Relaxed surfaces of GeSb2Se4 (R3m)

Miller indices refer to the conventional cell with roughly a = 4.0 Å, c = 39.7 Å. A slab's termination, or an adsorbate's site, needn't be the most stable one. Unless it was free, the lattice is the bulk crystal's, which may come from another functional.

A (0001) slab (1 Ge, 2 Sb and 4 Se atoms), relaxed in r2SCAN+rVV10 with the first 3 atoms held:
7
Lattice="3.9841 0 0 -1.992 3.4503 0 0 0 24.6952" pbc="T T F"
Se 1.992 1.15 10.628
Sb 0 0 12.488
Se 0 2.3 14.085
Se 0 0 7.159
Sb 0 2.3 8.711
Ge 1.992 1.15 16.338
Se 0 0 17.591

A (11-20) slab (6 Ge, 12 Sb and 24 Se atoms), relaxed in r2SCAN+rVV10 with the first 14 atoms held:
42
Lattice="6.9006 0 0 2.3002 13.2059 0 0 0 24.2402" pbc="T T F"
Ge 6.901 0.007 11.124
Se 2.3 1.276 11.124
Se 4.6 4.066 11.124
Sb 6.901 5.619 11.124
Se 2.3 7.554 11.124
Sb 4.6 9.415 11.124
Se 6.901 11.011 11.124
Ge 3.45 0.007 13.116
Se 5.75 1.276 13.116
Se 1.15 4.066 13.116
Sb 3.45 5.619 13.116
Se 5.75 7.554 13.116
Sb 8.051 9.415 13.116
Se 3.45 11.011 13.116
Se 4.377 4.253 6.999
Sb 6.546 5.609 7.013
Sb 4.806 9.55 7.025
Se 7.008 10.863 7.009
Se 2.261 7.563 7.056
Ge 0.253 0.004 7.373
Se 2.362 1.137 7.377
Se 5.668 7.603 8.713
Sb 3.195 5.745 8.825
Sb 8.161 9.304 8.818
Se 0.915 4.197 8.859
Se 3.509 10.986 8.929
Se 5.82 1.228 9.171
Ge 5.809 13.176 9.233
Ge 2.358 13.176 15.007
Se 2.37 1.228 15.069
Se 6.96 10.986 15.311
Se 4.365 4.197 15.381
Sb 6.645 5.745 15.415
Sb 4.71 9.304 15.422
Se 2.218 7.603 15.527
Ge 3.703 0.004 16.867
Se 5.812 1.137 16.864
Se 0.926 4.253 17.241
Sb 3.095 5.609 17.227
Se 5.711 7.563 17.184
Sb 8.256 9.55 17.215
Se 3.558 10.863 17.231

A (0001) slab (1 Ge, 2 Sb and 4 Se atoms), relaxed in r2SCAN+rVV10 with the first 3 atoms held:
7
Lattice="3.9841 0 0 -1.992 3.4503 0 0 0 25.2837" pbc="T T F"
Se 1.992 1.15 11.199
Sb 0 0 12.752
Se 0 2.3 14.687
Ge 0 0 6.965
Se 0 2.3 8.264
Sb 1.992 1.15 16.575
Se 0 0 18.131

A (1 0 -1 10) slab (4 Ge, 8 Sb and 16 Se atoms), relaxed in r2SCAN+rVV10 with the first 14 atoms held:
28
Lattice="3.9841 0 0 0 17.5119 0 0 0 23.7564" pbc="T T F"
Ge 1.992 2.271 9.742
Se 0 3.983 9.776
Se 0 17.367 10.321
Sb 1.992 15.408 10.502
Se 0 13.25 10.856
Sb 1.992 11.035 11.26
Se 0 9.109 11.413
Ge 0 4.537 12.344
Se 1.992 6.249 12.378
Se 1.992 2.121 12.923
Sb 0 0.162 13.104
Se 1.992 15.516 13.458
Sb 0 13.301 13.862
Se 1.992 11.375 14.014
Se 1.992 1.592 7.352
Ge 0 17.436 7.613
Se 1.992 14.979 7.921
Sb 0 12.852 8.115
Se 1.992 10.943 8.334
Sb 0 8.46 8.769
Se 1.992 6.745 8.87
Ge 1.992 6.904 14.811
Se 0 8.433 14.836
Se 0 4.558 15.485
Sb 1.992 2.799 15.559
Se 0 0.283 15.842
Sb 1.992 15.803 16.257
Se 0 13.773 16.423

A (10-17) slab (4 Ge, 8 Sb and 16 Se atoms), relaxed in r2SCAN+rVV10 with the first 14 atoms held:
28
Lattice="3.9841 0 0 -1.992 15.4664 0 0 0 23.5887" pbc="T T F"
Se 0 1.077 10.086
Se 0 5.253 10.234
Sb 1.992 7.44 10.248
Ge 1.992 11.881 10.235
Sb 1.992 3.002 10.26
Se 0 9.402 10.399
Se 0 13.562 10.557
Se 1.992 2.873 13.032
Sb 0 4.798 13.206
Se 1.992 7.049 13.18
Sb 0 9.236 13.194
Ge 0 13.677 13.181
Se 1.992 11.198 13.345
Se 1.992 15.358 13.503
Se 0 14.642 7.169
Se 1.992 3.412 7.327
Sb 0 0.881 7.372
Sb 0 5.317 7.456
Se 1.992 7.456 7.644
Ge 0 9.917 7.738
Se 1.992 11.6 7.752
Se 0 4.841 15.819
Se 0 8.92 15.896
Ge 0 0.186 16.013
Sb 1.992 6.853 15.953
Se 1.992 1.722 16.1
Sb 1.992 11.438 16.063
Se 0 13.183 16.252
